Relaxed surfaces of LiTi5N6 (C2/m)

Miller indices refer to the conventional cell with roughly a = 5.1 Å, b = 8.9 Å, c = 5.1 Å, beta = 109.5°. A slab's termination, or an adsorbate's site, needn't be the most stable one. Unless it was free, the lattice is the bulk crystal's, which may come from another functional.

A (131) slab (4 Li, 24 N and 20 Ti atoms), relaxed in RPBE:
48
Lattice="6.7136 0 0 2.6832 8.0642 0 0 0 21.147" pbc="T T F"
N 3.686 1.004 7.269
Li 7.039 4.368 7.299
N 6.371 2.272 7.382
N 2.424 3.677 7.383
N 4.947 5.074 7.381
N 7.722 6.456 7.413
N 3.679 7.722 7.37
Ti 5.688 0.34 7.539
Ti 1.699 1.694 7.528
Ti 4.377 3.028 7.525
Ti 2.995 5.675 7.49
Ti 5.708 7.045 7.534
N 3.01 5.71 9.438
N 5.732 0.327 9.487
Li 3.709 1.012 9.521
N 1.669 1.684 9.485
Ti 6.369 2.433 9.484
N 4.361 3.026 9.473
Ti 2.315 3.691 9.546
N 7.044 4.372 9.526
Ti 7.679 6.319 9.54
N 5.711 7.052 9.483
Ti 5.073 5.016 9.563
Ti 3.72 7.732 9.563
Ti 5.746 0.397 11.607
Ti 1.638 1.7 11.584
N 6.381 2.345 11.621
Ti 4.396 3.026 11.601
Li 3.003 5.705 11.626
Ti 5.675 7.049 11.584
N 3.702 1.006 11.709
N 2.351 3.69 11.674
Ti 7.056 4.284 11.663
N 5.043 5.032 11.662
N 7.693 6.39 11.66
N 3.684 7.729 11.664
Ti 2.335 3.689 13.622
Ti 5.013 5.022 13.619
Ti 7.737 6.377 13.608
Ti 3.686 7.736 13.613
N 5.703 0.26 13.734
Ti 3.717 1.041 13.657
N 1.765 1.643 13.766
Li 6.386 2.348 13.848
N 4.288 3.039 13.764
N 7.054 4.445 13.765
N 5.716 7.059 13.777
N 3.026 5.713 13.878

A (131) slab with H added as an adsorbate (1 H, 4 Li, 24 N and 20 Ti atoms), relaxed in RPBE with the first 24 atoms held:
49
Lattice="6.7136 0 0 2.6832 8.0642 0 0 0 21.147" pbc="T T F"
N 3.686 1.004 6.019
Li 7.039 4.368 6.049
N 6.371 2.272 6.132
N 2.424 3.677 6.133
N 4.947 5.074 6.131
N 3.679 7.722 6.12
Ti 2.995 5.675 6.24
N 7.722 6.456 6.163
Ti 5.688 0.34 6.289
Ti 1.699 1.694 6.278
Ti 4.377 3.028 6.275
Ti 5.708 7.045 6.284
N 5.732 0.327 8.237
N 1.669 1.684 8.235
Ti 6.369 2.433 8.234
N 4.361 3.026 8.223
N 3.01 5.71 8.188
N 5.711 7.052 8.233
Li 3.709 1.012 8.271
Ti 2.315 3.691 8.296
N 7.044 4.372 8.276
Ti 5.073 5.016 8.313
Ti 7.679 6.319 8.29
Ti 3.72 7.732 8.313
Ti 5.747 0.398 10.344
Ti 1.634 1.698 10.321
Ti 4.405 3.018 10.341
Li 3.007 5.699 10.281
Ti 5.68 7.048 10.334
N 3.706 1.005 10.448
N 6.379 2.344 10.369
N 2.355 3.691 10.428
Ti 7.052 4.29 10.407
N 5.027 5.031 10.413
N 7.706 6.383 10.419
N 3.685 7.719 10.421
Ti 3.758 1.039 12.393
Ti 2.291 3.6 12.37
Ti 5.099 4.958 12.369
Ti 7.659 6.416 12.35
Ti 3.713 7.821 12.364
N 5.702 0.267 12.507
N 1.746 1.649 12.522
N 4.284 3.033 12.527
N 5.725 7.06 12.542
Li 6.357 2.336 12.589
N 7.04 4.434 12.556
N 3.026 5.714 12.893
H 3.01 5.714 13.928

A (10-1) slab (4 Li, 24 N and 20 Ti atoms), relaxed in RPBE:
48
Lattice="6.0066 0 0 0 9.0079 0 0 0 21.1191" pbc="T T F"
N 1.489 0 7.247
N 4.523 0 7.331
Li 0 4.504 7.29
N 1.565 2.943 7.384
N 4.446 2.945 7.367
N 1.565 6.065 7.384
N 4.446 6.063 7.367
Ti 0.022 1.499 7.501
Ti 3.001 1.494 7.525
Ti 3.021 4.504 7.455
Ti 0.022 7.509 7.501
Ti 3.001 7.514 7.525
N 2.995 4.504 9.416
Li 1.522 0 9.499
Ti 4.534 0 9.497
N 3.028 1.51 9.474
N 6.006 1.515 9.468
Ti 1.467 3.032 9.519
Ti 4.534 3.063 9.537
N 0.017 4.504 9.486
Ti 4.534 5.945 9.537
Ti 1.467 5.976 9.519
N 3.028 7.498 9.474
N 6.006 7.493 9.468
N 4.495 0 11.633
Ti 5.985 1.441 11.582
Ti 3.046 1.472 11.6
N 1.484 2.994 11.645
Li 2.99 4.504 11.621
Ti 5.984 4.504 11.622
N 1.484 6.014 11.645
Ti 3.046 7.536 11.6
Ti 5.985 7.567 11.582
N 1.517 0 11.703
N 4.513 2.989 11.651
N 4.513 6.019 11.651
Ti 1.511 3.01 13.594
Ti 4.49 3.005 13.618
Ti 1.511 5.998 13.594
Ti 4.49 6.003 13.618
Ti 1.491 0 13.664
N 2.947 1.561 13.735
N 2.947 7.447 13.735
Li 4.512 0 13.83
N 0.066 1.559 13.752
N 5.996 4.504 13.788
N 0.066 7.449 13.752
N 3.023 4.504 13.872

A (10-1) slab with H added as an adsorbate (1 H, 4 Li, 24 N and 20 Ti atoms), relaxed in RPBE with the first 24 atoms held:
49
Lattice="6.0066 0 0 0 9.0079 0 0 0 21.1191" pbc="T T F"
N 1.489 0 5.997
Li 0 4.504 6.04
N 4.523 0 6.081
N 1.565 2.943 6.134
N 4.446 2.945 6.117
N 1.565 6.065 6.134
N 4.446 6.063 6.117
Ti 3.021 4.504 6.205
Ti 0.022 1.499 6.251
Ti 3.001 1.494 6.275
Ti 0.022 7.509 6.251
Ti 3.001 7.514 6.275
Li 1.522 0 8.249
Ti 4.534 0 8.247
N 3.028 1.51 8.224
N 6.006 1.515 8.218
N 0.017 4.504 8.236
N 2.995 4.504 8.166
N 3.028 7.498 8.224
N 6.006 7.493 8.218
Ti 1.467 3.032 8.269
Ti 4.534 3.063 8.287
Ti 4.534 5.945 8.287
Ti 1.467 5.976 8.269
Ti 5.986 1.439 10.313
Ti 3.046 1.469 10.343
Li 2.993 4.504 10.261
Ti 3.046 7.539 10.343
Ti 5.986 7.569 10.313
N 1.52 0 10.443
N 4.498 0 10.378
N 1.492 3.001 10.407
N 4.502 2.997 10.407
Ti 5.977 4.504 10.383
N 1.492 6.007 10.407
N 4.502 6.011 10.407
Ti 1.461 2.97 12.34
Ti 1.461 6.039 12.34
Ti 1.522 0.001 12.41
Ti 4.545 2.923 12.366
Ti 4.545 6.085 12.366
N 0.048 1.562 12.531
N 2.944 1.555 12.5
N 0.048 7.446 12.531
N 2.944 7.453 12.5
Li 4.499 -0.001 12.569
N 5.99 4.504 12.569
N 3.007 4.504 12.908
H 3.019 4.505 13.943

A (10-1) slab with H added as an adsorbate (1 H, 4 Li, 24 N and 20 Ti atoms), relaxed in RPBE with the first 24 atoms held:
49
Lattice="6.0066 0 0 0 9.0079 0 0 0 21.1191" pbc="T T F"
N 1.489 0 5.997
Li 0 4.504 6.04
N 4.523 0 6.081
N 1.565 2.943 6.134
N 4.446 2.945 6.117
N 1.565 6.065 6.134
N 4.446 6.063 6.117
Ti 3.021 4.504 6.205
Ti 0.022 1.499 6.251
Ti 3.001 1.494 6.275
Ti 0.022 7.509 6.251
Ti 3.001 7.514 6.275
Li 1.522 0 8.249
Ti 4.534 0 8.247
N 3.028 1.51 8.224
N 6.006 1.515 8.218
N 0.017 4.504 8.236
N 2.995 4.504 8.166
N 3.028 7.498 8.224
N 6.006 7.493 8.218
Ti 1.467 3.032 8.269
Ti 4.534 3.063 8.287
Ti 4.534 5.945 8.287
Ti 1.467 5.976 8.269
Ti 6.003 1.425 10.337
Ti 6.003 7.583 10.337
N 1.51 0 10.435
N 4.483 0 10.384
Ti 3.001 1.444 10.386
N 1.484 2.992 10.397
N 4.519 2.982 10.398
Li 3 4.504 10.372
Ti 6.002 4.504 10.365
N 1.484 6.016 10.397
N 4.519 6.026 10.398
Ti 3.001 7.564 10.386
N 2.964 1.608 12.445
Ti 1.524 3.02 12.353
Ti 4.49 2.998 12.358
Ti 1.524 5.988 12.353
Ti 4.49 6.01 12.358
N 2.964 7.4 12.445
N 0.051 1.559 12.506
N 5.99 4.504 12.524
N 0.051 7.449 12.506
Ti 1.383 0 12.627
N 3.012 4.504 12.605
Li 4.428 0 12.672
H 1.714 0 14.362
